Relaxed structures from a DFT study of SiH3(NiPr2) adsorbed on bare α-quartz SiO2(0001), closed by siloxane bridges

They can include metastable forms and reference structures, such as a clean host or a free molecule. Learned potentials proposed many of the starting structures, and made any amorphous part.

A slab (C6H31NO77Si36), relaxed in r2SCAN+rVV10 with the first 56 atoms held:
151
Lattice="12.8783 0 0 -6.4392 11.153 0 0 0 29" pbc="T T F"
O 4.898 0.035 5
H 0.004 0.703 5.009
O 0.299 1.628 5
H 8.283 2.296 5.009
O 8.578 3.221 5
H 3.683 3.89 5.009
O 3.978 4.815 5
H -0.916 5.483 5.009
O -0.621 6.408 5
H 7.363 7.076 5.009
O 7.658 8.001 5
H 2.764 8.669 5.009
O 3.058 9.595 5
H -1.836 10.263 5.009
H 6.634 0.006 5.192
H 2.035 1.599 5.192
H 10.314 3.192 5.192
H 5.714 4.786 5.192
H 1.115 6.379 5.192
H -3.485 7.972 5.192
H 4.794 9.565 5.192
O 7.541 0.274 5.441
O 2.942 1.867 5.441
O -1.658 3.46 5.441
O 6.621 5.053 5.441
O 2.022 6.647 5.441
O -2.578 8.24 5.441
O 5.701 9.833 5.441
Si 4.106 0.968 6.098
Si -0.493 2.562 6.098
Si 7.786 4.155 6.098
Si 3.187 5.748 6.098
Si -1.413 7.341 6.098
Si 6.866 8.935 6.098
Si 2.267 10.528 6.098
O 9.677 0.513 6.697
O 5.077 2.107 6.697
O 0.478 3.7 6.697
O 8.757 5.293 6.697
O 4.157 6.887 6.697
O -0.442 8.48 6.697
O -5.042 10.073 6.697
O -0.869 1.538 7.291
O 7.41 3.131 7.291
O 2.81 4.724 7.291
O -1.789 6.317 7.291
O 6.49 7.911 7.291
O 1.891 9.504 7.291
O -2.709 11.097 7.291
Si 10.744 0.739 7.89
Si 6.144 2.333 7.89
Si 1.545 3.926 7.89
Si -3.054 5.519 7.89
Si 5.224 7.113 7.89
Si 0.625 8.706 7.89
Si -3.974 10.299 7.89
O 5.624 5.658 8.447
O 6.544 0.881 8.46
O 1.943 2.473 8.458
O 10.224 4.066 8.456
O 1.022 7.253 8.456
O -3.572 8.847 8.458
O 4.704 10.439 8.458
O 10.154 1.573 9.134
O 5.551 3.167 9.133
O 0.956 4.761 9.135
O -3.643 6.355 9.134
O 4.637 7.946 9.137
O 0.036 9.542 9.134
O -4.567 11.133 9.133
Si 1.86 1.48 9.718
Si 10.142 3.074 9.717
Si 5.539 4.669 9.71
Si 0.94 6.262 9.719
Si -3.656 7.855 9.719
Si 4.623 9.447 9.721
Si 0.023 11.041 9.721
O 7.706 0.244 10.691
O 0.55 1.586 10.67
O 3.105 1.831 10.688
O 8.828 3.178 10.665
O -1.493 3.428 10.688
O 4.225 4.779 10.655
O 6.785 5.026 10.676
O -0.372 6.365 10.669
O 2.182 6.624 10.688
O 7.909 7.961 10.668
O -2.414 8.21 10.693
O 3.311 9.552 10.671
O 5.866 9.805 10.691
O -1.289 11.144 10.672
Si 7.832 0.318 12.307
Si 0.508 1.434 12.296
Si 3.233 1.912 12.302
Si 8.785 3.026 12.29
Si -1.367 3.505 12.303
Si 4.181 4.623 12.28
Si 6.91 5.101 12.29
Si -0.414 6.213 12.294
Si 2.309 6.695 12.304
Si 7.865 7.807 12.292
Si -2.289 8.284 12.308
Si 3.268 9.4 12.296
Si 5.992 9.879 12.307
Si -1.332 10.993 12.297
O 8.861 1.477 12.712
O 4.266 3.072 12.693
O -0.337 4.661 12.708
O 7.943 6.253 12.701
O 3.342 7.848 12.711
O -1.259 9.441 12.713
O -5.854 11.035 12.71
O 7.433 3.682 12.841
O 2.835 5.274 12.846
O 3.761 0.498 12.858
O 6.378 0.598 12.937
O -0.839 2.089 12.856
O 1.78 2.193 12.935
O 10.055 3.787 12.928
O 5.454 5.386 12.915
O -1.762 6.867 12.856
O 0.855 6.973 12.935
O 6.518 8.46 12.854
O -3.743 8.562 12.938
O 1.921 10.055 12.857
O 4.538 10.159 12.937
H 5.957 2.711 14.878
H 6.558 4.76 15.195
H 9.018 5.027 15.176
H 4.438 4.901 15.3
H 7.523 7.024 15.525
H 4.682 1.724 15.584
C 5.557 2.335 15.821
H 8.548 3.435 15.801
H 3.221 3.755 15.866
C 8.512 4.509 15.995
C 7.069 4.99 16.134
C 4.078 4.357 16.177
H 6.31 1.69 16.278
C 7.005 6.502 16.334
H 5.97 6.844 16.361
C 5.178 3.476 16.767
H 9.08 4.708 16.908
H 3.741 5.092 16.909
N 6.338 4.273 17.19
H 7.482 6.786 17.274
H 4.774 3.023 17.681
Si 7.006 4.003 18.747
H 7.89 2.803 18.867
H 7.823 5.175 19.15
H 5.883 3.812 19.699

A slab (C6H31NO77Si36), relaxed in r2SCAN+rVV10 with the first 56 atoms held:
151
Lattice="12.8783 0 0 -6.4392 11.153 0 0 0 29" pbc="T T F"
O 4.898 0.035 5
H 0.004 0.703 5.009
O 0.299 1.628 5
H 8.283 2.296 5.009
O 8.578 3.221 5
H 3.683 3.89 5.009
O 3.978 4.815 5
H -0.916 5.483 5.009
O -0.621 6.408 5
H 7.363 7.076 5.009
O 7.658 8.001 5
H 2.764 8.669 5.009
O 3.058 9.595 5
H -1.836 10.263 5.009
H 6.634 0.006 5.192
H 2.035 1.599 5.192
H 10.314 3.192 5.192
H 5.714 4.786 5.192
H 1.115 6.379 5.192
H -3.485 7.972 5.192
H 4.794 9.565 5.192
O 7.541 0.274 5.441
O 2.942 1.867 5.441
O -1.658 3.46 5.441
O 6.621 5.053 5.441
O 2.022 6.647 5.441
O -2.578 8.24 5.441
O 5.701 9.833 5.441
Si 4.106 0.968 6.098
Si -0.493 2.562 6.098
Si 7.786 4.155 6.098
Si 3.187 5.748 6.098
Si -1.413 7.341 6.098
Si 6.866 8.935 6.098
Si 2.267 10.528 6.098
O 9.677 0.513 6.697
O 5.077 2.107 6.697
O 0.478 3.7 6.697
O 8.757 5.293 6.697
O 4.157 6.887 6.697
O -0.442 8.48 6.697
O -5.042 10.073 6.697
O -0.869 1.538 7.291
O 7.41 3.131 7.291
O 2.81 4.724 7.291
O -1.789 6.317 7.291
O 6.49 7.911 7.291
O 1.891 9.504 7.291
O -2.709 11.097 7.291
Si 10.744 0.739 7.89
Si 6.144 2.333 7.89
Si 1.545 3.926 7.89
Si -3.054 5.519 7.89
Si 5.224 7.113 7.89
Si 0.625 8.706 7.89
Si -3.974 10.299 7.89
O 6.544 0.881 8.459
O 1.944 2.474 8.459
O 10.226 4.067 8.456
O 5.618 5.657 8.451
O 1.026 7.255 8.459
O -3.571 8.846 8.454
O 4.702 10.438 8.455
O 10.157 1.574 9.135
O 5.549 3.166 9.132
O 0.955 4.762 9.133
O -3.642 6.355 9.135
O 4.637 7.947 9.136
O 0.034 9.542 9.133
O -4.563 11.134 9.135
Si 1.863 1.481 9.721
Si 10.145 3.075 9.718
Si 5.535 4.667 9.714
Si 0.943 6.261 9.72
Si -3.654 7.856 9.716
Si 4.621 9.449 9.719
Si 0.022 11.041 9.72
O 7.705 0.242 10.69
O 0.55 1.587 10.671
O 3.106 1.837 10.692
O 8.831 3.18 10.665
O -1.493 3.431 10.692
O 4.227 4.772 10.669
O 6.784 5.026 10.675
O -0.37 6.366 10.669
O 2.186 6.615 10.691
O 7.91 7.965 10.662
O -2.413 8.214 10.689
O 3.309 9.552 10.669
O 5.864 9.811 10.687
O -1.289 11.147 10.672
Si 7.832 0.319 12.305
Si 0.506 1.435 12.296
Si 3.232 1.915 12.308
Si 8.786 3.026 12.289
Si -1.37 3.507 12.308
Si 4.187 4.623 12.295
Si 6.911 5.099 12.289
Si -0.413 6.215 12.294
Si 2.312 6.693 12.307
Si 7.866 7.809 12.286
Si -2.288 8.288 12.304
Si 3.267 9.4 12.295
Si 5.99 9.881 12.302
Si -1.332 10.996 12.297
O 8.865 1.476 12.705
O 4.265 3.072 12.711
O -0.339 4.664 12.712
O 7.948 6.253 12.691
O 3.344 7.849 12.71
O -1.258 9.445 12.713
O -5.856 11.036 12.711
O 7.432 3.679 12.837
O 6.515 8.46 12.842
O 3.762 0.5 12.86
O 6.379 0.601 12.937
O -0.841 2.091 12.857
O 1.777 2.194 12.937
O 10.052 3.789 12.935
O 2.842 5.278 12.858
O 5.462 5.386 12.926
O -1.761 6.871 12.851
O 0.857 6.973 12.935
O -3.744 8.567 12.932
O 1.92 10.056 12.856
O 4.537 10.16 12.934
H -3.366 6.14 15.016
H 7.752 4.951 15.169
H 6.951 6.991 15.183
H 8.103 2.487 15.306
H 5.792 3.445 15.277
H -2.862 7.656 15.757
H 7.644 8.485 15.818
H 9.452 3.404 16.008
C -3.213 6.644 15.973
C 8.395 3.16 16.116
C 6.051 4.088 16.122
C 7.541 4.426 16.106
H 5.448 4.996 16.068
C 7.283 7.491 16.095
H -2.43 6.114 16.517
H 6.414 7.606 16.746
C 8.379 6.688 16.796
H 5.788 3.557 17.04
H 8.263 2.617 17.055
N 7.922 5.348 17.182
H 8.614 7.211 17.733
Si 7.763 5.035 18.859
H 7.279 3.648 19.058
H 6.807 5.972 19.517
H 9.061 5.202 19.571

A slab (C6H31NO77Si36), relaxed in r2SCAN+rVV10 with the first 56 atoms held:
151
Lattice="12.8783 0 0 -6.4392 11.153 0 0 0 29" pbc="T T F"
O 4.898 0.035 5
H 0.004 0.703 5.009
O 0.299 1.628 5
H 8.283 2.296 5.009
O 8.578 3.221 5
H 3.683 3.89 5.009
O 3.978 4.815 5
H -0.916 5.483 5.009
O -0.621 6.408 5
H 7.363 7.076 5.009
O 7.658 8.001 5
H 2.764 8.669 5.009
O 3.058 9.595 5
H -1.836 10.263 5.009
H 6.634 0.006 5.192
H 2.035 1.599 5.192
H 10.314 3.192 5.192
H 5.714 4.786 5.192
H 1.115 6.379 5.192
H -3.485 7.972 5.192
H 4.794 9.565 5.192
O 7.541 0.274 5.441
O 2.942 1.867 5.441
O -1.658 3.46 5.441
O 6.621 5.053 5.441
O 2.022 6.647 5.441
O -2.578 8.24 5.441
O 5.701 9.833 5.441
Si 4.106 0.968 6.098
Si -0.493 2.562 6.098
Si 7.786 4.155 6.098
Si 3.187 5.748 6.098
Si -1.413 7.341 6.098
Si 6.866 8.935 6.098
Si 2.267 10.528 6.098
O 9.677 0.513 6.697
O 5.077 2.107 6.697
O 0.478 3.7 6.697
O 8.757 5.293 6.697
O 4.157 6.887 6.697
O -0.442 8.48 6.697
O -5.042 10.073 6.697
O -0.869 1.538 7.291
O 7.41 3.131 7.291
O 2.81 4.724 7.291
O -1.789 6.317 7.291
O 6.49 7.911 7.291
O 1.891 9.504 7.291
O -2.709 11.097 7.291
Si 10.744 0.739 7.89
Si 6.144 2.333 7.89
Si 1.545 3.926 7.89
Si -3.054 5.519 7.89
Si 5.224 7.113 7.89
Si 0.625 8.706 7.89
Si -3.974 10.299 7.89
O 6.542 0.878 8.451
O 1.944 2.474 8.458
O 10.225 4.067 8.457
O 5.622 5.66 8.459
O 1.026 7.254 8.456
O -3.577 8.846 8.457
O 4.71 10.441 8.455
O 10.154 1.574 9.134
O 5.557 3.167 9.136
O 0.953 4.761 9.133
O -3.646 6.354 9.134
O 4.635 7.948 9.134
O 0.035 9.54 9.134
O -4.563 11.134 9.134
Si 1.862 1.481 9.72
Si 10.142 3.074 9.719
Si 5.542 4.668 9.721
Si 0.942 6.26 9.717
Si -3.659 7.854 9.719
Si 4.625 9.449 9.716
Si 0.021 11.042 9.714
O 7.705 0.249 10.681
O 0.55 1.583 10.671
O 3.105 1.84 10.69
O 8.83 3.182 10.668
O -1.493 3.428 10.69
O 4.23 4.771 10.672
O 6.785 5.025 10.692
O -0.37 6.367 10.667
O 2.185 6.612 10.688
O 7.909 7.959 10.672
O -2.416 8.211 10.688
O 3.31 9.558 10.661
O 5.866 9.802 10.692
O -1.291 11.149 10.664
Si 7.832 0.321 12.296
Si 0.507 1.432 12.296
Si 3.232 1.911 12.306
Si 8.788 3.028 12.293
Si -1.366 3.505 12.305
Si 4.188 4.618 12.297
Si 6.912 5.098 12.307
Si -0.412 6.212 12.291
Si 2.312 6.689 12.303
Si 7.867 7.806 12.297
Si -2.287 8.283 12.303
Si 3.266 9.398 12.284
Si 5.991 9.877 12.307
Si -1.333 10.992 12.288
O 8.866 1.474 12.702
O 4.263 3.067 12.712
O -0.333 4.661 12.706
O 7.943 6.255 12.712
O 3.347 7.847 12.696
O -1.25 9.439 12.698
O -5.858 11.034 12.713
O -1.762 6.864 12.848
O 1.916 10.052 12.838
O 3.759 0.492 12.85
O 6.379 0.598 12.929
O -0.839 2.088 12.857
O 1.778 2.189 12.937
O 7.441 3.681 12.855
O 10.058 3.785 12.935
O 2.84 5.275 12.857
O 5.458 5.376 12.938
O 0.858 6.973 12.933
O 6.52 8.462 12.859
O -3.739 8.565 12.938
O 4.534 10.156 12.934
H -0.464 8.167 15.068
H 0.901 9.745 15.185
H -0.983 10.816 15.213
H 9.167 0.264 15.297
H 3.273 8.975 15.32
H -2.06 7.884 15.764
H -2.568 10.333 15.819
H 2.138 7.806 16.026
C -1.014 8.088 16.007
C 8.477 0.12 16.132
H 7.686 0.87 16.066
C 2.56 8.807 16.132
C 1.455 9.86 16.121
C -1.541 10.559 16.115
H -0.615 7.238 16.564
H 4.889 0.286 16.761
C -0.895 9.37 16.828
H 9.042 0.304 17.051
H 3.116 8.842 17.071
N 0.497 9.637 17.215
H -1.443 9.208 17.764
Si 0.827 10.093 18.837
H 2.267 9.887 19.131
H 6.96 0.363 19.178
H -0.004 9.244 19.727
